Relaxed point defects in SnS (Cmcm)

Each is one defect in a periodic cell, named by the atoms that it adds and removes. Nearby atoms may have rearranged, and its site needn't be the most stable one. Unless it was free, the lattice is the bulk crystal's, which may come from another functional.

Ga in place of one Sn atom (GaS24Sn23, charge +1), loosely relaxed in r2SCAN+rVV10:
48
Lattice="0 -11.5654 0 -6.0933 -5.7827 8.126 -6.0933 -5.7827 -8.126" pbc="T T T"
S -6.102 -12.94 -7.113
Ga -6.411 -15.151 -6.789
S -4.488 -15.642 -5.558
S -8.051 -15.464 -5.178
S -6.088 -9.754 -5.11
Sn -5.798 -7.169 -5.049
Sn -7.976 -12.845 -4.869
S -8.07 -19.155 -3.104
S -6.051 -13.395 -3.068
Sn -4.412 -10.285 -3.119
S -3.988 -7.747 -3.056
Sn -6.352 -15.971 -3.045
Sn -8.375 -10.126 -3.011
Sn -2.184 -4.475 -2.824
S -8.138 -15.532 -1.066
S -6.142 -9.778 -1.062
S -10.174 -9.711 -1.115
Sn -9.821 -18.699 -1.03
Sn -7.827 -12.979 -0.982
Sn -3.761 -12.996 -1.007
Sn -1.81 -7.27 -0.962
Sn -5.767 -7.223 -1.038
S -4.086 -3.999 -1.023
S -1.562 -9.845 -0.562
S -10.162 -13.385 0.927
Sn -8.449 -10.233 0.904
Sn -6.392 -16.002 1.029
S -6.046 -13.438 0.976
Sn -4.33 -10.206 1.027
S -8.089 -7.683 0.984
S -4.035 -7.643 0.976
S -1.972 -1.885 1.003
Sn -10.319 -15.939 1.071
Sn -2.368 -4.415 1.081
Sn -9.925 -18.869 2.995
S -8.178 -15.559 2.986
Sn -3.777 -12.964 3.038
S -6.104 -9.778 3
Sn -5.873 -7.226 3.034
Sn -7.854 -12.998 3.057
S -4.135 -3.954 3.079
S -8.167 -7.752 4.94
S -4.043 -7.636 5.044
S -6.087 -13.37 5.059
Sn -4.364 -10.185 5.075
Sn -6.221 -15.926 5.17
S -6.171 -9.782 7.013
Sn -5.861 -7.2 7.141

Ga in place of one Sn atom (GaS24Sn23, atomic moments summing to 0.6 μB), relaxed in r2SCAN+rVV10:
48
Lattice="0 -11.5654 0 -6.0933 -5.7827 8.126 -6.0933 -5.7827 -8.126" pbc="T T T"
Ga -6.559 -15.689 -7.116
S -6.033 -13.396 -7.111
S -8.077 -15.571 -5.192
Sn -7.834 -12.991 -5.073
S -6.102 -9.706 -5.092
Sn -5.771 -7.135 -5.136
S -4.092 -3.999 -5.076
S -8.075 -19.218 -3.055
Sn -6.37 -15.976 -3.081
S -6.041 -13.427 -3.066
Sn -4.381 -10.166 -3.09
S -4.008 -7.616 -3.05
Sn -2.34 -4.421 -3.061
Sn -8.436 -10.203 -3.035
Sn -9.844 -18.783 -1.016
S -8.146 -15.538 -1.034
Sn -7.798 -12.989 -1.017
Sn -3.737 -12.969 -1.017
S -10.186 -9.781 -1.015
S -6.115 -9.734 -1.029
Sn -5.801 -7.189 -1.027
Sn -1.739 -7.209 -1.016
S -4.101 -3.961 -1.019
S -1.989 -9.787 -0.905
Sn -10.456 -15.982 1.015
Sn -6.402 -15.982 1.014
S -10.073 -13.424 1.013
S -6.043 -13.436 1.015
Sn -8.443 -10.223 1.013
Sn -4.357 -10.182 1.013
S -8.079 -7.672 1.016
S -4.026 -7.618 1.016
Sn -2.372 -4.424 1.015
S -1.971 -1.885 1.015
Sn -9.847 -18.783 3.052
S -8.145 -15.539 3.069
Sn -7.798 -12.989 3.053
Sn -3.735 -12.968 3.056
S -6.115 -9.734 3.064
Sn -5.801 -7.189 3.064
S -4.102 -3.96 3.055
S -8.076 -19.218 5.086
Sn -6.371 -15.978 5.108
S -6.041 -13.428 5.095
Sn -4.38 -10.164 5.117
S -4.009 -7.614 5.078
S -6.1 -9.711 7.126
Sn -5.779 -7.139 7.171

Ga in place of one Sn atom (GaS64Sn63, charge -1), relaxed in r2SCAN+rVV10:
128
Lattice="16.2487 0 0 0 0 -16.252 8.1243 11.5654 -8.126" pbc="T T T"
Sn 8.277 10.219 -21.4
S 16.248 7.54 -21.329
S 20.313 7.546 -21.325
S 8.115 7.592 -21.335
S 12.18 7.554 -21.325
Sn 12.37 10.137 -21.3
Sn 16.415 10.126 -21.323
Sn 20.456 10.131 -21.305
Sn 5.921 7.214 -19.302
Sn 9.963 7.24 -19.337
Sn 14.031 7.192 -19.294
Sn 18.106 7.204 -19.302
S 10.153 9.823 -19.3
S 14.21 9.786 -19.302
S 18.271 9.788 -19.305
S 22.311 9.805 -19.291
S 2.04 1.737 -17.287
S 14.18 1.742 -17.307
S 6.093 1.76 -17.263
S 10.165 1.772 -17.256
Sn 6.242 4.343 -17.257
Sn 10.319 4.357 -17.269
S 12.185 7.544 -17.261
S 16.246 7.54 -17.265
S 20.307 7.546 -17.265
S 8.119 7.559 -17.264
Sn 8.285 10.148 -17.277
Sn 12.337 10.135 -17.265
Sn 20.468 10.145 -17.263
Sn 14.413 4.317 -17.211
Sn 18.414 4.32 -17.244
Sn 16.403 10.131 -17.24
Sn 3.842 1.405 -15.243
Sn 7.946 1.434 -15.242
Sn 12.04 1.434 -15.247
Ga 16.049 1.373 -15.235
S 16.232 3.92 -15.242
S 4.035 3.995 -15.238
S 8.104 4.021 -15.24
S 12.199 4.021 -15.24
Sn 5.915 7.217 -15.246
Sn 9.977 7.214 -15.244
Sn 14.035 7.21 -15.243
Sn 18.096 7.191 -15.243
S 10.142 9.806 -15.24
S 14.218 9.793 -15.239
S 18.255 9.782 -15.238
S 22.323 9.802 -15.239
S 2.036 1.74 -13.183
S 14.183 1.746 -13.162
S 6.092 1.76 -13.202
S 10.167 1.773 -13.213
Sn 6.243 4.342 -13.199
Sn 14.418 4.322 -13.248
Sn 18.419 4.324 -13.205
Sn 10.319 4.358 -13.186
S 12.184 7.544 -13.203
S 16.246 7.538 -13.199
S 20.306 7.548 -13.201
S 8.12 7.557 -13.199
Sn 8.286 10.147 -13.178
Sn 12.334 10.134 -13.186
Sn 16.403 10.13 -13.212
Sn 20.468 10.146 -13.193
Sn 3.879 1.423 -11.204
Sn 7.959 1.435 -11.175
Sn 16.064 1.427 -11.207
Sn 12.072 1.451 -11.231
S 4.042 4.014 -11.179
S 8.116 4.024 -11.191
S 12.159 4.037 -11.158
S 16.253 4.012 -11.175
Sn 5.921 7.215 -11.186
Sn 9.962 7.241 -11.151
Sn 14.031 7.19 -11.19
Sn 18.107 7.203 -11.183
S 10.153 9.823 -11.179
S 14.208 9.786 -11.174
S 18.271 9.787 -11.172
S 22.314 9.806 -11.186
Sn 12.37 10.136 -9.153
S 2.041 1.756 -9.125
S 6.106 1.772 -9.146
S 10.133 1.776 -9.121
S 14.218 1.763 -9.138
Sn 6.246 4.348 -9.126
Sn 14.379 4.348 -9.139
Sn 18.435 4.34 -9.14
Sn 10.311 4.354 -9.137
S 16.246 7.538 -9.136
S 20.314 7.546 -9.139
S 8.115 7.596 -9.128
S 12.181 7.552 -9.138
Sn 16.415 10.125 -9.13
Sn 20.457 10.13 -9.149
Sn 8.273 10.226 -9.05
Sn 3.91 1.428 -7.114
Sn 7.988 1.448 -7.119
Sn 11.993 1.436 -7.117
Sn 16.091 1.428 -7.118
S 4.06 4.018 -7.114
S 8.094 4.037 -7.112
S 12.182 4.024 -7.115
S 16.233 4.016 -7.112
Sn 5.929 7.21 -7.118
Sn 9.944 7.21 -7.119
Sn 14.037 7.213 -7.116
Sn 18.099 7.202 -7.116
S 10.135 9.813 -7.11
S 14.214 9.799 -7.113
S 18.271 9.79 -7.112
S 22.335 9.799 -7.112
S 2.041 1.756 -5.087
S 6.108 1.769 -5.072
S 10.135 1.777 -5.094
S 14.216 1.763 -5.076
Sn 6.243 4.347 -5.074
Sn 14.378 4.348 -5.063
Sn 18.437 4.34 -5.059
Sn 10.311 4.351 -5.069
Sn 7.961 1.435 -3.063
S 12.159 4.034 -3.067
S 16.253 4.011 -3.053
Sn 3.879 1.424 -3.028
Sn 12.073 1.449 -3.003
Sn 16.059 1.427 -3.025
S 4.043 4.015 -3.048
S 8.113 4.024 -3.036

Ga in place of one Sn atom (GaS24Sn23, charge +1), relaxed in HSE06:
48
Lattice="0 -11.5654 0 -6.0933 -5.7827 8.126 -6.0933 -5.7827 -8.126" pbc="T T T"
S -6.1 -12.905 -7.122
Ga -6.414 -15.121 -6.784
S -4.495 -15.639 -5.564
S -8.047 -15.463 -5.167
S -6.091 -9.756 -5.11
Sn -5.796 -7.186 -5.046
Sn -7.976 -12.864 -4.864
S -8.062 -19.16 -3.106
S -6.052 -13.401 -3.072
Sn -4.43 -10.272 -3.128
S -3.999 -7.752 -3.055
Sn -6.367 -15.96 -3.031
Sn -8.375 -10.123 -3.011
Sn -2.173 -4.467 -2.809
S -8.143 -15.533 -1.061
S -6.129 -9.766 -1.066
S -10.167 -9.702 -1.12
Sn -9.819 -18.704 -1.039
Sn -7.814 -12.994 -0.984
Sn -3.75 -13.001 -0.999
Sn -1.796 -7.276 -0.955
Sn -5.767 -7.219 -1.028
S -4.077 -3.989 -1.021
S -1.543 -9.842 -0.564
S -10.166 -13.394 0.918
Sn -8.46 -10.231 0.893
Sn -6.4 -15.989 1.029
S -6.044 -13.44 0.972
Sn -4.328 -10.199 1.037
S -8.103 -7.692 0.98
S -4.042 -7.646 0.978
S -1.974 -1.903 1.011
Sn -10.32 -15.934 1.09
Sn -2.378 -4.42 1.077
Sn -9.927 -18.862 2.988
S -8.189 -15.555 2.98
Sn -3.767 -12.978 3.041
S -6.104 -9.778 2.999
Sn -5.871 -7.237 3.031
Sn -7.842 -13.001 3.057
S -4.125 -3.953 3.07
S -8.175 -19.319 4.938
S -4.05 -7.649 5.042
S -6.09 -13.369 5.061
Sn -4.377 -10.188 5.066
Sn -6.212 -15.913 5.169
S -6.168 -9.786 7.013
Sn -5.864 -7.214 7.139

Ga in place of one Sn atom (GaS24Sn23, atomic moments summing to 0.6 μB), relaxed in HSE06:
48
Lattice="0 -11.5654 0 -6.0933 -5.7827 8.126 -6.0933 -5.7827 -8.126" pbc="T T T"
Ga -6.58 -15.685 -7.111
S -6.04 -13.405 -7.112
S -8.076 -15.562 -5.191
Sn -7.833 -12.991 -5.069
S -6.099 -9.697 -5.091
Sn -5.766 -7.132 -5.133
S -4.088 -3.99 -5.072
Sn -6.365 -15.977 -3.08
S -6.048 -13.434 -3.067
Sn -4.385 -10.17 -3.086
S -8.069 -7.658 -3.055
S -4.016 -7.628 -3.05
Sn -2.351 -4.416 -3.069
Sn -8.445 -10.2 -3.027
Sn -9.828 -18.79 -1.018
S -8.139 -15.529 -1.036
Sn -7.795 -12.987 -1.014
Sn -3.73 -12.97 -1.022
S -10.183 -9.771 -1.017
S -6.121 -9.732 -1.029
Sn -5.785 -7.195 -1.02
Sn -1.738 -7.204 -1.022
S -4.097 -3.953 -1.018
S -1.984 -9.777 -0.901
Sn -10.451 -15.98 1.015
Sn -6.408 -15.981 1.015
S -10.083 -13.431 1.013
S -6.043 -13.441 1.014
Sn -8.46 -10.212 1.015
Sn -4.377 -10.169 1.016
S -8.079 -7.674 1.013
S -4.022 -7.623 1.014
Sn -2.378 -4.431 1.015
S -1.978 -1.901 1.015
Sn -9.831 -18.792 3.052
S -8.141 -15.531 3.071
Sn -7.795 -12.989 3.052
Sn -3.729 -12.968 3.06
S -6.123 -9.733 3.067
Sn -5.787 -7.197 3.053
S -4.097 -3.951 3.054
S -8.07 -19.222 5.085
Sn -6.366 -15.977 5.105
S -6.047 -13.435 5.096
Sn -4.383 -10.17 5.114
S -4.018 -7.626 5.078
S -6.098 -9.701 7.123
Sn -5.774 -7.135 7.169

Ga in place of one Sn atom (GaS24Sn23, charge -1), relaxed in HSE06:
48
Lattice="0 -11.5654 0 -6.0933 -5.7827 8.126 -6.0933 -5.7827 -8.126" pbc="T T T"
Ga -6.454 -16.054 -7.11
S -6.046 -13.526 -7.113
Sn -7.768 -13.01 -5.132
S -6.141 -9.689 -5.106
Sn -5.799 -7.122 -5.139
S -4.088 -3.957 -5.054
S -8.207 -15.524 -5.042
Sn -6.441 -15.964 -3.087
S -6.046 -13.434 -3.056
Sn -8.431 -10.176 -3.052
S -4.041 -7.581 -3.072
S -8.094 -19.191 -3.046
Sn -4.34 -10.121 -3.035
Sn -2.34 -4.396 -3.049
S -2.118 -9.744 -1.057
Sn -9.87 -18.762 -1.003
S -8.163 -15.501 -1.016
Sn -7.797 -12.967 -1.036
Sn -3.743 -12.963 -1.029
S -10.18 -9.742 -1.043
S -6.114 -9.717 -1.017
Sn -5.774 -7.181 -1.036
Sn -1.676 -7.229 -0.957
S -4.089 -3.935 -1.008
S -8.109 -19.212 1.012
Sn -10.524 -15.95 1.012
Sn -6.401 -15.943 1.011
S -10.111 -13.399 1.012
S -6.06 -13.407 1.012
S -2.005 -13.408 1.012
Sn -8.484 -10.185 1.013
Sn -4.338 -10.156 1.013
S -4.012 -7.616 1.011
Sn -2.311 -4.387 1.013
Sn -9.867 -18.759 3.039
S -8.163 -15.502 3.045
S -6.116 -9.715 3.047
S -4.089 -3.937 3.039
Sn -7.799 -12.967 3.069
Sn -3.746 -12.963 3.06
Sn -5.771 -7.181 3.068
S -8.093 -19.192 5.069
Sn -6.438 -15.96 5.113
S -6.047 -13.43 5.08
Sn -4.349 -10.122 5.062
S -4.04 -7.583 5.095
S -6.143 -9.683 7.135
Sn -5.795 -7.115 7.173
